Relaxed surfaces of Ta2W2B (Cmcm)

Miller indices refer to the conventional cell with roughly a = 3.2 Å, b = 28.0 Å, c = 3.2 Å. A slab's termination, or an adsorbate's site, needn't be the most stable one. Unless it was free, the lattice is the bulk crystal's, which may come from another functional.

A (111) slab (10 B, 20 Ta and 20 W atoms), relaxed in r2SCAN:
50
Lattice="4.5426 0 0 -1.1561 14.0233 0 0 0 25.0025" pbc="T T F"
B 4.022 0.385 7.552
Ta 1.728 1.106 7.673
W 4.046 2.742 7.669
Ta 1.801 4.313 7.809
W -0.456 5.997 8.014
W 1.813 7.452 8.113
Ta -0.472 9.168 8.182
B 1.785 13.169 8.232
W 1.791 10.748 8.278
Ta -0.501 12.447 8.467
B 1.77 0.118 9.771
Ta 4.055 0.904 9.849
W 1.793 2.559 9.923
Ta 4.083 4.146 10.052
W 1.818 5.79 10.187
W -0.448 7.322 10.295
Ta 1.819 8.983 10.403
W -0.459 10.571 10.519
Ta 1.805 12.238 10.656
B -0.473 13.031 10.748
B 2.941 13.935 12.009
Ta 1.822 0.701 12.084
W 4.102 2.357 12.205
Ta 1.833 3.941 12.328
W -0.436 5.602 12.446
W 1.838 7.134 12.557
Ta -0.432 8.796 12.675
W 1.843 10.379 12.797
Ta -0.421 12.035 12.919
B 1.847 12.825 12.993
Ta 4.14 0.498 14.346
B 0.719 13.728 14.254
W 1.861 2.165 14.483
Ta 4.125 3.753 14.599
W 1.85 5.414 14.707
W -0.417 6.946 14.815
Ta 1.861 8.59 14.951
W -0.391 10.177 15.079
Ta 1.889 11.832 15.153
B -0.368 12.618 15.231
Ta 1.903 0.289 16.536
W 4.154 1.988 16.724
Ta 1.874 3.568 16.82
B 3.003 13.591 16.77
W -0.412 5.284 16.889
W 1.857 6.739 16.989
Ta -0.399 8.423 17.193
W 1.898 9.994 17.334
Ta -0.326 11.63 17.329
B 1.922 12.351 17.451

A (101) slab (20 B, 40 Ta and 40 W atoms), relaxed in r2SCAN:
100
Lattice="4.5426 0 0 0 27.9545 0 0 0 25.1192" pbc="T T F"
B 3.99 14.632 7.548
W 3.97 16.986 7.497
Ta 1.675 18.557 7.526
Ta 3.947 23.375 7.526
W 1.699 24.945 7.497
B 1.719 27.3 7.548
Ta 1.743 15.36 7.619
W 3.933 20.234 7.603
W 1.661 21.698 7.603
Ta 4.014 26.572 7.619
B 2.796 0.54 8.306
B 0.525 13.437 8.306
W 2.787 2.947 8.538
W 0.516 11.03 8.538
Ta 0.537 1.233 8.604
Ta 0.51 4.531 8.551
W 2.765 6.261 8.612
W 0.494 7.716 8.612
Ta 2.781 9.446 8.551
Ta 2.809 12.744 8.604
B 1.702 14.532 9.785
Ta 3.958 15.318 9.803
W 1.68 16.972 9.761
Ta 3.934 18.561 9.78
W 1.656 20.2 9.799
W 3.927 21.732 9.799
Ta 1.662 23.371 9.78
W 3.951 24.96 9.761
Ta 1.687 26.613 9.803
B 3.974 27.4 9.785
B 0.513 0.48 10.838
Ta 2.777 1.277 10.803
W 0.497 2.953 10.782
Ta 2.761 4.547 10.775
W 0.486 6.22 10.785
W 2.757 7.757 10.785
Ta 0.49 9.431 10.775
W 2.769 11.024 10.782
Ta 0.506 12.7 10.803
B 2.784 13.498 10.838
B 3.916 14.494 12.029
Ta 1.648 15.285 12.047
Ta 3.919 26.646 12.047
B 1.644 27.438 12.029
W 3.912 16.946 12.053
Ta 1.639 18.534 12.067
W 3.911 20.199 12.065
W 1.639 21.733 12.065
Ta 3.91 23.398 12.067
W 1.641 24.986 12.053
B 2.735 0.516 13.09
Ta 0.46 1.308 13.072
W 2.738 2.969 13.067
Ta 0.469 4.556 13.053
W 2.739 6.222 13.054
W 0.468 7.756 13.054
Ta 2.74 9.421 13.053
W 0.467 11.009 13.067
Ta 2.731 12.669 13.072
B 0.463 13.461 13.09
B 1.595 14.457 14.281
Ta 3.873 15.254 14.316
W 1.61 16.931 14.337
Ta 3.889 18.524 14.344
W 1.621 20.197 14.334
W 3.893 21.734 14.334
Ta 1.618 23.408 14.344
W 3.882 25.001 14.337
Ta 1.601 26.678 14.316
B 3.866 27.475 14.281
B 0.405 0.555 15.334
Ta 2.692 1.341 15.317
Ta 2.717 4.584 15.339
W 0.452 6.222 15.32
W 2.723 7.755 15.32
Ta 0.445 9.394 15.339
Ta 0.421 12.636 15.317
B 2.677 13.422 15.334
W 0.428 2.995 15.358
W 2.699 10.982 15.358
Ta 1.57 15.21 16.515
W 3.885 20.238 16.507
W 1.614 21.694 16.507
Ta 3.841 26.721 16.515
W 3.863 16.924 16.581
Ta 1.597 18.509 16.568
Ta 3.869 23.423 16.568
W 1.591 25.008 16.581
B 3.854 14.517 16.813
B 1.583 27.414 16.813
Ta 0.365 1.383 17.5
W 2.718 6.257 17.516
W 0.446 7.721 17.516
Ta 2.636 12.595 17.5
B 2.66 0.655 17.571
W 2.68 3.009 17.622
Ta 0.432 4.58 17.593
Ta 2.703 9.398 17.593
W 0.409 10.968 17.622
B 0.388 13.323 17.571

A (190) slab (10 B, 20 Ta and 20 W atoms), relaxed in r2SCAN:
50
Lattice="3.183 0 0 0 20.2005 0 0 0 24.6112" pbc="T T F"
B 0.796 10.892 7.528
Ta 0.796 8.379 7.734
Ta 0.796 3.833 7.799
W 2.387 6.054 7.754
B 2.387 10.189 7.919
W 0.796 14.99 7.93
Ta 2.387 17.243 7.938
W 0.796 19.581 7.945
W 2.387 1.528 7.963
Ta 2.387 12.608 8.012
B 0.796 13.254 9.657
W 2.387 8.465 9.893
Ta 0.796 10.819 9.883
Ta 0.796 6.163 9.987
W 0.796 1.658 10.115
W 2.387 3.865 10.095
Ta 2.387 14.958 10.223
W 0.796 17.269 10.172
Ta 2.387 19.539 10.195
B 2.387 12.527 10.374
B 0.796 15.575 11.946
Ta 0.796 13.153 12.085
Ta 0.796 8.539 12.176
W 2.387 10.825 12.151
W 0.796 3.997 12.32
W 2.387 6.22 12.291
Ta 2.387 1.678 12.435
Ta 2.387 17.265 12.526
W 0.796 19.593 12.46
B 2.387 14.843 12.665
B 0.796 17.89 14.237
Ta 0.796 10.879 14.416
W 2.387 13.149 14.439
Ta 0.796 15.46 14.388
W 0.796 6.353 14.516
W 2.387 8.56 14.496
Ta 2.387 4.054 14.625
W 0.796 1.753 14.718
Ta 2.387 19.598 14.728
B 2.387 17.164 14.954
W 0.796 8.69 16.648
Ta 0.796 17.81 16.599
B 0.796 0.028 16.692
W 2.387 10.837 16.667
Ta 0.796 13.175 16.674
W 2.387 15.427 16.681
Ta 2.387 6.384 16.813
Ta 2.387 1.838 16.877
W 0.796 4.163 16.857
B 2.387 19.526 17.083

A (010) slab (2 B, 4 Ta and 4 W atoms), relaxed in r2SCAN:
10
Lattice="3.183 0 0 0 3.2409 0 0 0 27.8504" pbc="T T F"
B 0.796 0 7.695
Ta 2.387 1.62 8.192
W 0.796 0 9.964
Ta 2.387 1.62 11.517
W 0.796 0 13.167
W 2.387 1.62 14.683
Ta 0.796 0 16.333
W 2.387 1.62 17.887
Ta 0.796 0 19.659
B 2.387 1.62 20.155

A (131) slab (10 B, 20 Ta and 20 W atoms), relaxed in r2SCAN with the first 17 atoms held:
50
Lattice="4.5426 0 0 1.0742 14.3864 0 0 0 25.5383" pbc="T T F"
W 1.837 8.948 10.789
W 1.877 0.599 11.092
Ta 4.108 10.567 11.183
B 1.837 11.333 11.37
Ta 4.149 2.149 11.469
W 1.877 3.763 11.863
W 4.149 5.246 12.224
Ta 1.877 6.86 12.617
B 5.264 12.062 12.717
Ta 2.993 12.829 12.903
W 4.149 8.41 12.995
W 4.19 0.061 13.298
Ta 1.877 10.029 13.39
B 4.149 10.796 13.577
Ta 1.918 1.611 13.676
W 4.19 3.226 14.069
W 1.918 4.708 14.43
W 1.866 4.977 7.71
W 4.127 6.36 7.971
Ta 1.832 7.973 8.265
B 5.176 13.185 8.417
W 4.093 9.501 8.591
Ta 2.88 13.892 8.632
W 4.119 1.109 8.868
Ta 1.801 11.121 9.034
B 4.081 11.879 8.964
Ta 1.866 2.644 9.273
W 4.138 4.279 9.614
W 1.861 5.792 10.046
Ta 4.123 7.404 10.415
B 2.934 12.592 10.55
Ta 5.216 13.367 10.756
Ta 4.186 6.298 14.828
B 3.037 11.497 14.918
Ta 5.307 12.269 15.14
W 1.927 7.847 15.208
Ta 4.2 9.47 15.533
W 3.027 13.897 15.502
B 1.937 10.238 15.744
Ta 4.212 1.091 15.979
W 1.931 2.719 16.231
W 4.194 4.161 16.568
Ta 1.931 5.772 17.009
B 5.341 10.912 17.332
Ta 3.077 11.695 17.252
W 4.228 7.312 17.403
Ta 2 8.922 17.657
W 5.328 13.28 17.658
Ta 1.976 0.424 17.892
B 4.24 9.62 17.88

A (170) slab (10 B, 20 Ta and 20 W atoms), relaxed in r2SCAN with the first 17 atoms held:
50
Lattice="3.183 0 0 0 18.0009 0 0 0 27.3684" pbc="T T F"
Ta 0.796 15.327 11.608
B 0.796 17.758 11.722
B 2.387 16.96 12.369
Ta 2.387 1.391 12.483
W 0.796 3.706 12.691
Ta 2.387 5.965 12.944
W 0.796 8.277 13.155
W 2.387 10.483 13.452
Ta 0.796 12.794 13.663
W 2.387 15.054 13.916
Ta 0.796 17.369 14.124
B 0.796 1.799 14.238
B 2.387 1.002 14.885
Ta 2.387 3.433 14.999
W 0.796 5.748 15.208
Ta 2.387 8.008 15.461
W 0.796 10.319 15.672
Ta 2.387 15.419 7.543
W 0.796 17.549 7.694
Ta 2.387 1.874 7.948
W 0.796 4.222 8.235
W 2.387 6.372 8.513
Ta 0.796 8.706 8.66
W 2.387 10.928 8.888
Ta 0.796 13.264 9.096
B 0.796 15.708 9.221
B 2.387 14.9 9.831
Ta 2.387 17.341 9.99
W 0.796 1.649 10.151
Ta 2.387 3.913 10.437
W 0.796 6.238 10.654
W 2.387 8.448 10.924
Ta 0.796 10.748 11.132
W 2.387 13.008 11.373
W 2.387 12.518 15.949
Ta 0.796 14.834 16.159
W 2.387 17.095 16.445
Ta 0.796 1.4 16.655
B 0.796 3.83 16.781
B 2.387 3.044 17.413
Ta 2.387 5.531 17.508
W 0.796 7.855 17.733
Ta 2.387 10.065 17.945
W 0.796 12.385 18.1
W 2.387 14.508 18.374
Ta 0.796 16.841 18.671
W 2.387 1.071 18.898
Ta 0.796 3.424 19.148
B 0.796 5.715 19.253
B 2.387 5.039 19.708

A (061) slab (8 B, 16 Ta and 16 W atoms), relaxed in r2SCAN:
40
Lattice="3.2409 0 0 1.6205 16.9277 0 0 0 25.5681" pbc="T T F"
Ta 1.621 3.706 7.632
W 3.241 1.545 7.861
Ta 3.241 16.202 8.271
B 3.241 5.093 8.575
W 1.62 13.912 8.725
W 3.241 11.833 9.136
B 3.241 3.462 9.307
Ta 1.62 9.54 9.431
W 3.24 7.331 9.775
Ta 1.62 1.943 10.122
Ta 1.621 5.031 10.243
W 1.621 16.6 10.431
Ta 3.241 14.386 10.893
B 3.241 3.44 11.136
W 1.62 12.11 11.279
W 3.241 9.956 11.664
B 3.241 1.693 11.866
Ta 1.621 7.698 11.996
W 3.241 5.489 12.482
Ta 1.621 0.133 12.703
Ta 1.62 3.198 12.865
W 1.621 14.77 13.086
Ta 3.241 12.561 13.572
B 3.241 1.638 13.702
W 1.621 10.303 13.904
W 3.241 8.149 14.289
B 1.621 16.818 14.432
Ta 1.621 5.873 14.675
W 3.241 3.659 15.137
Ta 3.241 15.228 15.325
Ta 1.62 1.388 15.446
W 1.621 12.928 15.793
Ta 3.241 10.719 16.137
B 1.62 16.796 16.261
W 1.621 8.426 16.432
W 3.241 6.347 16.843
B 1.62 15.165 16.993
Ta 1.62 4.057 17.297
W 3.241 1.786 17.707
Ta 3.241 16.553 17.936

A (151) slab (10 B, 20 Ta and 20 W atoms), relaxed in r2SCAN:
50
Lattice="4.5426 0 0 -1.238 15.0863 0 0 0 25.6989" pbc="T T F"
Ta -0.397 6.039 7.672
W 1.86 7.517 8.11
B 2.941 11.143 8.439
W 1.933 2.232 8.608
Ta 0.639 11.807 8.748
Ta -0.434 9.018 8.756
B 1.843 9.796 8.81
W 4.197 3.578 9.047
W 2.953 13.363 9.207
Ta 1.912 5.094 9.477
Ta 0.7 14.812 9.813
W -0.378 6.604 10.162
W 4.214 1.272 10.366
B 0.699 10.24 10.471
Ta 1.879 8.153 10.751
Ta 2.976 10.962 10.792
W 1.943 2.688 11.057
B -0.397 8.88 11.09
W 0.705 12.512 11.322
Ta -0.334 4.223 11.658
Ta 2.986 13.989 11.9
W 1.93 5.707 12.233
W 1.955 0.421 12.54
B 3.023 9.365 12.544
Ta 0.751 10.088 12.848
Ta -0.342 7.266 12.851
W 4.235 1.846 13.159
B 1.929 7.988 13.155
W 3.022 11.647 13.466
Ta 1.966 3.365 13.799
Ta 0.743 13.131 14.041
W -0.295 4.842 14.377
B 0.807 8.473 14.609
W 3.009 14.665 14.642
Ta 1.976 6.391 14.907
Ta 3.073 9.2 14.948
B -0.29 7.114 15.228
W 1.976 0.995 15.333
W 0.788 10.75 15.537
Ta 4.252 2.542 15.886
Ta 3.04 12.26 16.222
W 1.999 3.991 16.492
W 0.755 13.776 16.652
B 3.109 7.558 16.889
Ta 0.843 8.335 16.943
Ta -0.229 5.546 16.951
W 4.257 0.035 17.091
B 2.011 6.211 17.26
W 3.092 9.837 17.589
Ta 0.806 11.314 18.027
